Relaxed structures: Ia-3 AgSbF6(110) on F-43m GaAs(110)

2 cells of AgSbF6(110) on 6 of GaAs(110), with [001] along [1-1-1]; the film is strained by +2.1% and +2.1% in the plane and −1.8% along its normal. The learned potential PET-MAD placed the film on the substrate, for up to three pairs of terminations. DFT then relaxed up to 6 Å on each side of the interface, with the rest of the substrate held and the rest of the film rigid, and the same atoms of each slab alone.

The interface (24 Ag, 72 As, 144 F, 72 Ga and 24 Sb atoms), relaxed in r2SCAN+rVV10:
336
Lattice="7.9899 5.6497 0 -7.9899 11.2994 0 0 0 57.6" pbc="T T F"
As -0.008 1.229 6.697
As -4.003 6.878 6.697
As -0.008 6.878 6.697
As 3.987 6.878 6.697
As -4.003 12.528 6.697
As -0.008 12.528 6.697
Ga 1.99 2.421 7.366
Ga -2.005 8.071 7.366
Ga 1.99 8.071 7.366
Ga 5.985 8.071 7.366
Ga -2.005 13.72 7.366
Ga 1.99 13.72 7.366
Ga -0.001 0.015 8.851
Ga -3.996 5.665 8.851
Ga -0.001 5.665 8.851
Ga 3.994 5.665 8.851
Ga -3.996 11.314 8.851
Ga -0.001 11.314 8.851
As -2 4.246 8.95
As 1.995 4.246 8.95
As 5.99 4.246 8.95
As -5.995 9.896 8.95
As -2 9.896 8.95
As 1.995 9.896 8.95
As -0.001 1.387 10.916
Ga 1.997 2.811 10.948
As -3.996 7.037 10.916
As -0.001 7.037 10.916
As 3.994 7.037 10.916
Ga -1.998 8.46 10.948
Ga 1.997 8.46 10.948
Ga 5.992 8.46 10.948
As -3.996 12.687 10.916
As -0.001 12.687 10.916
Ga -1.998 14.11 10.948
Ga 1.997 14.11 10.948
Ga 0 0 12.93
As -1.998 4.237 12.93
As 1.998 4.237 12.93
As 5.992 4.237 12.93
Ga -3.995 5.65 12.93
Ga 0 5.65 12.93
Ga 3.995 5.65 12.93
As -5.992 9.887 12.93
As -1.997 9.887 12.93
As 1.997 9.887 12.93
Ga -3.995 11.299 12.93
Ga 0 11.299 12.93
As 0 1.412 14.927
Ga -1.997 2.825 14.927
Ga 1.998 2.825 14.927
As -3.995 7.062 14.927
As 0 7.062 14.927
As 3.995 7.062 14.927
Ga -5.992 8.475 14.927
Ga -1.998 8.475 14.927
Ga 1.998 8.475 14.927
As -3.995 12.712 14.927
As 0 12.712 14.927
Ga -1.998 14.124 14.927
Ga 0 0 16.925
As -1.998 4.237 16.925
As 1.998 4.237 16.925
As 5.992 4.237 16.925
Ga -3.995 5.65 16.925
Ga 0 5.65 16.925
Ga 3.995 5.65 16.925
As -5.992 9.887 16.925
As -1.997 9.887 16.925
As 1.997 9.887 16.925
Ga -3.995 11.299 16.925
Ga 0 11.299 16.925
As 0 1.412 18.922
Ga -1.997 2.825 18.922
Ga 1.998 2.825 18.922
As -3.995 7.062 18.922
As 0 7.062 18.922
As 3.995 7.062 18.922
Ga -5.992 8.475 18.922
Ga -1.998 8.475 18.922
Ga 1.998 8.475 18.922
As -3.995 12.712 18.922
As 0 12.712 18.922
Ga -1.998 14.124 18.922
Ga 0 0 20.92
As -1.998 4.237 20.92
As 1.998 4.237 20.92
As 5.992 4.237 20.92
Ga -3.995 5.65 20.92
Ga 0 5.65 20.92
Ga 3.995 5.65 20.92
As -5.992 9.887 20.92
As -1.997 9.887 20.92
As 1.997 9.887 20.92
Ga -3.995 11.299 20.92
Ga 0 11.299 20.92
As 0 1.412 22.917
Ga -1.997 2.825 22.917
Ga 1.998 2.825 22.917
As -3.995 7.062 22.917
As 0 7.062 22.917
As 3.995 7.062 22.917
Ga -5.992 8.475 22.917
Ga -1.998 8.475 22.917
Ga 1.998 8.475 22.917
As -3.995 12.712 22.917
As 0 12.712 22.917
Ga -1.998 14.124 22.917
As -1.995 4.199 24.944
As 1.978 4.226 24.943
Ga -0.021 5.646 24.894
Ga 3.99 5.633 24.899
Ga -3.973 5.651 24.915
As -2.006 9.886 24.934
As 2.015 9.888 24.905
Ga -7.969 11.281 24.906
Ga -4.009 11.282 24.881
Ga 0.006 11.29 24.898
As -1.991 15.536 24.902
As -5.985 9.843 24.954
As -0.037 7.18 26.824
As -4.011 12.751 26.828
As 0.022 1.359 26.941
As -3.946 7.047 26.945
As 3.998 7.067 26.904
Ga 2.007 8.511 26.934
As 0.002 12.737 26.887
Ga -2.004 14.147 26.917
Ga -1.953 2.786 26.978
Ga 1.972 2.84 26.992
Ga -5.947 8.434 27.003
Ga -2.037 8.591 27.039
Ga -0.039 5.409 28.407
Ga 4.06 5.261 28.509
Ga -0.014 10.927 28.477
Ga 3.986 10.937 28.63
Ga -3.949 11.156 28.621
Ga -0.048 16.575 28.661
As 1.964 9.683 29.048
As -1.929 4.057 29.069
As 1.946 4.196 29.069
As -5.927 9.786 29.056
As -2.016 15.237 29.091
As -2.031 9.811 29.201
F -4.115 12.811 30.055
F -3.92 6.215 30.543
F 0.127 0.609 30.561
F -1.043 6.918 30.674
Ag 0.053 3.637 30.841
F 1.57 7.159 30.939
F 5.625 6.003 31.316
Ag -5.513 8.911 31.38
F -0.113 9.259 31.606
F 3.679 9.369 31.631
F 1.939 2.163 31.839
F 1.805 11.335 31.787
F 4.148 3.608 31.887
F -0.422 15.323 31.858
F -4.592 11.211 32.012
F -2.333 12.738 32.023
Sb -4.211 13.064 31.989
Ag 3.579 6.84 32.148
Sb 0.071 7.437 32.11
Sb 7.277 5.836 32.277
Sb 3.626 11.136 32.299
F -0.793 2.068 32.477
F 0.29 5.618 32.582
Ag -0.502 11.393 32.655
F -2.552 5.369 32.761
F -4.378 7.312 32.831
F -7.114 11.45 33.298
F -1.311 7.689 33.377
F 1.364 8.053 33.38
F -2.688 10.533 33.737
F 6.221 5.334 33.763
F 4.931 7.913 33.853
F -4.314 13.121 33.883
F 3.107 10.498 34.004
F 1.064 12.608 34.087
F 1.374 3.806 34.237
F 2.852 6.067 34.334
F -5.495 9.207 34.313
F -0.619 1.762 35.046
F -0.444 10.266 35.013
F -1.801 4.161 35.238
F -1.763 12.563 35.19
F 0.315 6.194 35.251
Ag -6.213 12.518 35.401
F 0.107 14.742 35.381
Ag -2.211 6.567 35.465
Ag 1.734 9.169 35.549
Sb 1.676 13.676 35.543
Sb 1.813 5.069 35.568
Sb 5.666 8.025 35.597
Sb -2.225 10.76 35.555
F -4.748 6.967 35.697
Ag -2.161 15.225 35.791
F 3.35 4.01 35.938
F -2.652 8.941 35.896
F 5.106 6.257 36.008
F -3.981 11.265 36.057
F 3.966 8.608 36.223
F 0.766 4.021 36.744
F 0.766 12.496 36.744
F 2.286 6.274 36.987
F -5.703 9.099 36.987
F 0.063 0.048 37.094
F 0.063 8.523 37.094
F -1.637 2.461 37.352
F -1.637 10.936 37.352
F -3.021 5.293 37.453
F -3.021 13.768 37.453
F 2.336 1.783 37.702
F 2.336 10.257 37.702
F -0.353 6.165 38.286
F -0.353 14.639 38.286
F 5.854 5.299 38.54
F -2.136 8.124 38.54
F 3.187 4.134 38.659
F -4.803 6.959 38.659
Ag -0.263 3.736 38.886
Ag 3.725 6.554 38.891
Sb -0.27 7.969 38.887
Ag -4.265 9.378 38.891
Sb 3.724 10.794 38.882
Ag -0.263 12.211 38.886
Sb -4.266 13.619 38.882
Sb -0.27 16.444 38.887
F 4.261 8.981 39.122
F -3.729 11.805 39.122
F 1.599 7.812 39.22
F -6.391 10.636 39.22
F -0.18 1.304 39.482
F -0.18 9.779 39.482
F -2.881 5.687 40.064
F -2.881 14.161 40.064
F 2.479 2.169 40.31
F 2.479 10.644 40.31
F 1.102 5.018 40.417
F 1.102 13.493 40.417
F -0.608 7.417 40.68
F -0.608 15.891 40.68
F 5.17 6.853 40.784
F -2.82 9.678 40.784
F -1.3 3.452 41.028
F -1.3 11.927 41.028
F 3.462 4.626 41.616
F -4.528 7.45 41.616
F 2.213 6.962 41.871
F -5.777 9.787 41.871
F 4.198 9.086 41.981
F -3.792 11.911 41.981
Sb 1.729 5.152 42.213
Ag -2.27 6.553 42.214
Sb 5.726 7.973 42.214
Ag 1.734 9.386 42.216
Sb -2.263 10.798 42.214
Ag -6.256 12.211 42.216
Sb 1.729 13.627 42.213
Ag -2.27 15.027 42.214
F -0.731 1.216 42.441
F -0.731 9.691 42.441
F 1.251 3.342 42.552
F 1.251 11.817 42.552
F -0.002 5.684 42.803
F -0.002 14.159 42.803
F 4.761 6.846 43.399
F -3.229 9.671 43.399
F -1.708 3.449 43.642
F -1.709 11.924 43.642
F 4.058 2.873 43.749
F -3.932 5.698 43.749
F 2.357 5.286 44.007
F -5.632 8.111 44.007
F 0.974 8.118 44.108
F -7.016 10.943 44.108
F 6.331 4.608 44.357
F -1.659 7.433 44.357
F 3.642 8.989 44.941
F -4.348 11.814 44.941
F 1.855 2.462 45.184
F 1.855 10.936 45.184
F -0.78 1.331 45.329
F -0.78 9.806 45.329
Ag -0.205 3.793 45.433
Ag -0.205 12.268 45.433
Sb -0.275 7.989 45.547
Sb 3.721 10.793 45.531
Sb -4.269 13.618 45.531
Sb -0.275 16.464 45.547
Ag 3.489 6.616 45.647
Ag -4.501 9.441 45.647
F 0.259 6.175 45.787
F 0.259 14.65 45.787
F -2.404 4.997 45.904
F -2.404 13.471 45.904
F 3.795 4.118 46.153
F -4.195 6.943 46.153
F 1.098 8.512 46.763
F -6.892 11.337 46.763
F 6.479 5.004 46.98
F -1.511 7.829 46.98
F 4.935 7.715 47.179
F -3.055 10.54 47.179
F 3.378 10.24 47.318
F -4.612 13.065 47.318
F 1.03 3.813 47.49
F 1.03 12.287 47.49
F 2.407 6.07 47.79
F -5.583 8.895 47.79
Ag -2.582 6.362 48.527
Ag -2.582 14.837 48.527
F -0.872 1.646 48.629
F -0.872 10.121 48.629
Ag 1.515 1.389 48.82
F -2.188 3.993 48.796
F -0.099 5.903 48.791
Ag 1.515 9.864 48.82
F -2.188 12.467 48.796
F -0.099 14.377 48.791
Sb 1.514 4.91 49.005
Sb 1.514 13.384 49.005
F 3.09 3.809 49.148
Sb 5.317 7.808 49.056
Sb -2.672 10.633 49.056
F 3.09 12.284 49.148
F 4.887 5.959 49.205
F -3.103 8.784 49.205
F 3.514 8.357 49.364
F -4.476 11.181 49.364
F 0.676 3.569 50.06
F 0.676 12.044 50.06
F 2.006 5.943 50.48
F -5.984 8.767 50.48
F 5.732 7.923 50.873
F -2.258 10.748 50.873

The strained slab of Ia-3 AgSbF6(110) alone (24 Ag, 144 F and 24 Sb atoms), relaxed in r2SCAN+rVV10:
192
Lattice="7.9899 5.6497 0 -7.9899 11.2994 0 0 0 34.56" pbc="T T F"
F 3.635 10.826 6.981
F -4.355 13.652 6.98
F 0.532 7.975 7.373
F -7.459 10.801 7.372
F 5.854 4.684 7.78
F -2.136 7.509 7.781
F 3.318 8.598 8.492
F -4.673 11.423 8.491
F 1.522 2.21 8.651
F 6.878 6.878 8.706
F -1.113 9.703 8.706
F 1.522 10.685 8.653
Sb -0.605 7.854 8.841
Sb 3.405 10.479 8.795
Sb -4.585 13.304 8.795
Sb -0.606 16.329 8.841
F -2.697 4.678 9.048
Ag 4.093 6.206 9.001
Ag -3.897 9.03 9
F -2.698 13.152 9.049
F -0.205 6.008 9.058
F -0.206 14.483 9.058
F 3.531 3.87 9.219
F -4.459 6.694 9.22
Ag -0.604 3.508 9.33
Ag -0.604 11.983 9.329
F 0.783 8.304 10.055
F -7.207 11.129 10.055
F 6.187 4.937 10.348
F -1.803 7.762 10.347
F 5.029 7.837 10.533
F -2.962 10.662 10.533
F 3.199 10.154 10.669
F -4.79 12.978 10.668
F 1.156 4.021 10.86
F 1.156 12.495 10.86
F 2.665 6.253 11.067
F -5.323 9.077 11.067
F -0.602 1.798 11.677
F -0.601 10.273 11.677
F -1.827 4.129 11.926
F -1.826 12.603 11.927
F 0.198 6.243 12.054
F 0.197 14.717 12.055
Ag 1.663 9.163 12.184
Ag -6.327 11.988 12.183
Sb 1.725 5.134 12.282
Sb 5.676 7.98 12.309
Sb -2.314 10.804 12.309
Sb 1.725 13.608 12.282
Ag -2.206 6.612 12.406
Ag -2.206 15.086 12.406
F 3.263 4.053 12.502
F -4.726 6.878 12.501
F 5.19 6.18 12.661
F -2.801 9.004 12.661
F 3.962 8.512 12.92
F -4.029 11.335 12.919
F 0.747 4.014 13.473
F 0.747 12.489 13.473
F 2.267 6.267 13.716
F -5.723 9.092 13.716
F 0.044 0.042 13.823
F 0.044 8.516 13.823
F -1.657 2.454 14.081
F -1.656 10.929 14.081
F -3.04 5.286 14.182
F -3.04 13.761 14.182
F 2.317 1.776 14.43
F 2.317 10.25 14.43
F -0.372 6.158 15.015
F -0.372 14.632 15.015
F 5.835 5.292 15.269
F -2.155 8.117 15.269
F 3.167 4.127 15.388
F -4.822 6.952 15.388
Ag -0.282 3.729 15.615
Ag 3.706 6.547 15.62
Sb -0.289 7.962 15.616
Ag -4.284 9.371 15.62
Sb 3.705 10.787 15.611
Ag -0.282 12.204 15.615
Sb -4.285 13.612 15.611
Sb -0.289 16.437 15.616
F 1.579 7.805 15.949
F 4.242 8.974 15.851
F -6.41 10.63 15.949
F -3.748 11.799 15.851
F -0.199 1.297 16.211
F -0.199 9.772 16.211
F -2.9 5.68 16.793
F -2.9 14.154 16.793
F 2.46 2.162 17.039
F 2.46 10.637 17.039
F 1.083 5.011 17.146
F 1.083 13.486 17.146
F -0.627 7.41 17.409
F -0.627 15.884 17.409
F 5.151 6.846 17.513
F -2.839 9.671 17.513
F -1.319 3.445 17.757
F -1.319 11.92 17.757
F 3.443 4.619 18.345
F -4.547 7.443 18.345
F 2.194 6.955 18.6
F -5.796 9.78 18.6
F 4.178 9.08 18.71
F -3.811 11.904 18.71
Sb 1.71 5.145 18.942
Ag -2.289 6.546 18.943
Sb 5.707 7.967 18.942
Ag 1.715 9.379 18.945
Sb -2.283 10.791 18.942
Ag -6.275 12.204 18.945
Sb 1.71 13.62 18.942
Ag -2.289 15.021 18.943
F -0.751 1.209 19.169
F -0.75 9.684 19.169
F 1.232 3.335 19.281
F 1.232 11.81 19.281
F -0.021 5.677 19.532
F -0.021 14.152 19.532
F 4.742 6.839 20.128
F -3.248 9.664 20.128
F -1.728 3.442 20.371
F -1.728 11.917 20.371
F 4.039 2.866 20.478
F -3.951 5.691 20.478
F 2.338 5.279 20.736
F -5.651 8.104 20.736
F 0.955 8.111 20.837
F -7.035 10.936 20.837
F 6.312 4.601 21.086
F -1.678 7.426 21.086
F 3.623 8.983 21.67
F -4.367 11.807 21.67
F 1.836 2.455 21.913
F 1.836 10.929 21.913
F -0.799 1.324 22.058
F -0.799 9.799 22.058
Ag -0.224 3.786 22.162
Ag -0.224 12.261 22.162
Sb -0.294 7.983 22.276
Sb 3.702 10.786 22.26
Sb -4.288 13.611 22.26
Sb -0.294 16.457 22.276
Ag 3.47 6.609 22.376
Ag -4.52 9.434 22.376
F 0.24 6.168 22.516
F 0.24 14.643 22.516
F -2.423 4.99 22.633
F -2.423 13.464 22.633
F 3.776 4.111 22.882
F -4.214 6.936 22.882
F 1.079 8.505 23.492
F -6.911 11.33 23.492
F 6.46 4.998 23.709
F -1.53 7.822 23.709
F 4.916 7.709 23.908
F -3.074 10.533 23.908
F 3.359 10.233 24.047
F -4.631 13.058 24.047
F 1.011 3.806 24.219
F 1.011 12.28 24.219
F 2.388 6.063 24.519
F -5.602 8.888 24.519
Ag -2.601 6.356 25.256
Ag -2.601 14.83 25.256
F -0.891 1.639 25.357
F -0.891 10.114 25.357
Ag 1.496 1.383 25.549
F -2.207 3.986 25.525
F -0.118 5.896 25.52
Ag 1.496 9.857 25.549
F -2.207 12.46 25.525
F -0.118 14.37 25.52
Sb 1.495 4.903 25.733
Sb 1.495 13.377 25.733
Sb 5.298 7.801 25.785
Sb -2.691 10.626 25.785
F 3.071 3.802 25.876
F 4.868 5.952 25.934
F -3.122 8.777 25.934
F 3.071 12.277 25.876
F 3.495 8.35 26.093
F -4.495 11.175 26.093
F 0.657 3.562 26.789
F 0.657 12.037 26.789
F 1.987 5.936 27.208
F -6.003 8.761 27.208
F 5.713 7.917 27.602
F -2.277 10.742 27.602
